Relaxed structures from a DFT study of the reaction O-HfCl3* + NH3 → O-HfCl2(NH2)* + HCl (co-reactant's ligand exchange; following O-H* + HfCl4 → O-HfCl3* + HCl; the grafted Hf is bonded to one O and one OH of the surface) on α-cristobalite SiO2(101) with 4.9 single silanols per nm²

They can include metastable forms and reference structures, such as a clean host or a free molecule. Learned potentials proposed many of the starting structures, and made any amorphous part.

A slab (Cl2H17HfNO64Si32), relaxed in r2SCAN+rVV10 with the first 40 atoms held:
117
Lattice="12.8567 0 0 -2.0524 12.6918 0 0 0 27.5" pbc="T T F"
H 7.08 2.814 6
H 3.353 5.987 6
H -0.375 9.16 6
H 8.755 12.333 6
H 1.73 0.184 6.474
H 10.859 3.357 6.474
H 7.132 6.53 6.474
H 3.405 9.703 6.474
O 5.86 1.102 7.332
O 2.133 4.275 7.332
O 11.262 7.448 7.332
O 7.535 10.621 7.332
Si 6.589 2.542 7.355
Si 2.862 5.715 7.355
Si -0.866 8.888 7.355
Si 8.264 12.061 7.355
Si 2.254 0.294 7.843
O 9.266 0.518 7.774
Si 11.383 3.467 7.843
O 5.539 3.691 7.774
Si 7.656 6.64 7.843
O 1.812 6.864 7.774
Si 3.929 9.813 7.843
O 10.942 10.037 7.774
O 0 2.816 7.898
O 9.129 5.989 7.898
O 5.402 9.162 7.898
O 1.675 12.335 7.898
Si 5.232 0.017 8.345
O 2.383 1.84 8.29
Si 1.505 3.19 8.345
O 11.512 5.013 8.29
Si 10.634 6.363 8.345
O 7.785 8.186 8.29
Si 6.907 9.536 8.345
O 4.058 11.358 8.29
O 7.806 2.577 8.414
O 4.078 5.75 8.414
O 0.351 8.923 8.414
O 9.48 12.096 8.414
Si 1.647 8.063 8.846
Si 9.106 1.719 8.853
O 10.407 2.674 8.864
Si 5.377 4.894 8.853
O 6.68 5.848 8.864
O 2.952 9.017 8.866
Si 10.783 11.238 8.852
O -0.774 12.196 8.862
O 5.246 0.661 9.825
O 1.534 3.834 9.821
O 10.637 7.002 9.826
O 6.932 10.172 9.83
O 1.422 7.454 10.322
O 10.618 10.658 10.348
O 8.926 1.138 10.354
O 5.183 4.335 10.356
O 0.073 2.178 11.232
O 5.514 8.486 11.244
Si 4.576 0.429 11.271
Si 0.865 3.59 11.263
O 9.223 5.35 11.29
Si 9.999 6.773 11.289
Si 6.302 9.898 11.286
O 1.765 11.693 11.259
O 3.577 1.634 11.633
O -0.151 4.797 11.596
O 8.987 7.98 11.642
O 5.263 11.096 11.642
Si 1.936 7.653 11.84
Si 9.428 1.354 11.881
Si 5.673 4.527 11.887
Si -1.743 10.882 11.876
O 3.407 7.011 12.021
O 10.893 0.738 12.129
O 7.142 3.899 12.098
O -0.279 10.249 12.125
O 2.091 9.221 12.187
O -1.614 12.452 12.225
O 9.52 2.914 12.264
O 5.789 6.086 12.304
Si 4.926 7.449 12.342
O 5.77 0.439 12.378
Si 12.444 1.122 12.369
O 2.02 3.604 12.391
Si 8.679 4.29 12.393
O 11.184 6.796 12.386
O 7.452 9.929 12.415
Si 1.276 10.603 12.361
Si 5.04 12.281 12.702
O 8.373 0.553 12.833
Si 3.344 2.763 12.786
O 4.631 3.746 12.842
Si -0.373 5.913 12.753
O 0.914 6.895 12.835
Si 8.808 9.113 12.797
O 10.051 10.14 12.83
O -0.191 1.79 13.836
O 5.106 8.236 13.754
O 1.631 11.194 13.82
O 8.808 4.918 13.882
H 0.693 1.697 14.218
O 3.023 2.101 14.219
H 9.697 5.072 14.224
O -0.718 5.198 14.169
O 4.658 11.601 14.18
H -0.346 4.326 14.339
O 8.708 8.474 14.274
H 8.083 7.76 14.418
H 4.582 8.03 14.533
H 5.181 10.832 14.454
H 3.763 1.649 14.703
H 5.954 1.307 15.216
Hf 2.642 11.555 15.424
N 5.135 0.858 15.61
Cl 3.863 9.731 16.38
H 4.891 1.345 16.466
Cl 0.935 11.666 17.009

A slab (Cl2H17HfNO64Si32), relaxed in r2SCAN+rVV10 with the first 40 atoms held:
117
Lattice="12.8567 0 0 -2.0524 12.6918 0 0 0 27.5" pbc="T T F"
H 7.08 2.814 6
H 3.353 5.987 6
H -0.375 9.16 6
H 8.755 12.333 6
H 1.73 0.184 6.474
H 10.859 3.357 6.474
H 7.132 6.53 6.474
H 3.405 9.703 6.474
O 5.86 1.102 7.332
O 2.133 4.275 7.332
O 11.262 7.448 7.332
O 7.535 10.621 7.332
Si 6.589 2.542 7.355
Si 2.862 5.715 7.355
Si -0.866 8.888 7.355
Si 8.264 12.061 7.355
Si 2.254 0.294 7.843
O 9.266 0.518 7.774
Si 11.383 3.467 7.843
O 5.539 3.691 7.774
Si 7.656 6.64 7.843
O 1.812 6.864 7.774
Si 3.929 9.813 7.843
O 10.942 10.037 7.774
O 0 2.816 7.898
O 9.129 5.989 7.898
O 5.402 9.162 7.898
O 1.675 12.335 7.898
Si 5.232 0.017 8.345
O 2.383 1.84 8.29
Si 1.505 3.19 8.345
O 11.512 5.013 8.29
Si 10.634 6.363 8.345
O 7.785 8.186 8.29
Si 6.907 9.536 8.345
O 4.058 11.358 8.29
O 7.806 2.577 8.414
O 4.078 5.75 8.414
O 0.351 8.923 8.414
O 9.48 12.096 8.414
Si 9.102 1.718 8.848
Si 10.775 11.24 8.849
O 10.409 2.67 8.865
Si 5.377 4.893 8.853
O 6.681 5.845 8.866
Si 1.649 8.067 8.86
O 2.956 9.016 8.863
O -0.772 12.189 8.866
O 5.295 0.652 9.826
O 1.559 3.801 9.839
O 10.653 6.992 9.831
O 6.94 10.154 9.832
O 8.879 1.129 10.332
O 10.533 10.696 10.347
O 5.176 4.322 10.354
O 1.439 7.535 10.372
O 0.116 2.101 11.227
O 1.889 11.559 11.178
Si 4.674 0.306 11.266
Si 0.903 3.512 11.279
O 9.276 5.288 11.269
Si 10.032 6.721 11.296
O 5.552 8.446 11.276
Si 6.329 9.87 11.294
O 3.595 1.457 11.638
O -0.102 4.71 11.647
O 9.009 7.905 11.678
O 5.295 11.055 11.658
Si 9.415 1.302 11.848
Si 5.701 4.476 11.879
Si 1.947 7.678 11.907
O -0.288 10.215 11.928
Si 11.086 10.84 11.859
O 10.885 0.647 11.985
O 3.429 7.065 12.046
O 7.176 3.86 12.051
O 9.56 2.859 12.248
Si 12.401 1.064 12.335
O 5.761 6.016 12.348
Si 1.223 10.612 12.32
O -1.646 12.389 12.334
O 5.813 0.355 12.407
O 2.078 3.472 12.408
Si 8.715 4.234 12.37
O 11.224 6.721 12.389
Si 4.966 7.421 12.393
O 2.04 9.221 12.4
O 7.502 9.897 12.398
Si 3.416 2.633 12.711
O 8.398 0.524 12.829
O 4.688 3.606 12.816
Si -0.333 5.848 12.781
Si 8.821 9.053 12.816
O 10.107 10.032 12.846
Si 5.093 12.19 12.793
O 0.943 6.836 12.854
O 1.274 11.454 13.699
O 12.548 1.857 13.754
O 8.809 4.857 13.86
O 5.206 8.031 13.878
H 4.944 8.939 14.072
O 3.185 1.863 14.183
H -0.487 4.171 14.24
O -0.64 5.122 14.201
H 9.67 5.113 14.206
O 4.872 11.446 14.209
O 8.669 8.435 14.297
H 7.835 8.007 14.511
H -0.12 1.351 14.555
H 2.49 2.271 14.722
H 4.316 11.957 14.841
Hf 1.32 12.459 15.343
H 5.572 1.37 15.379
N 5.228 0.494 15.755
Cl 1.369 0.761 16.262
H 5.684 0.318 16.642
Cl 1.488 10.732 16.892
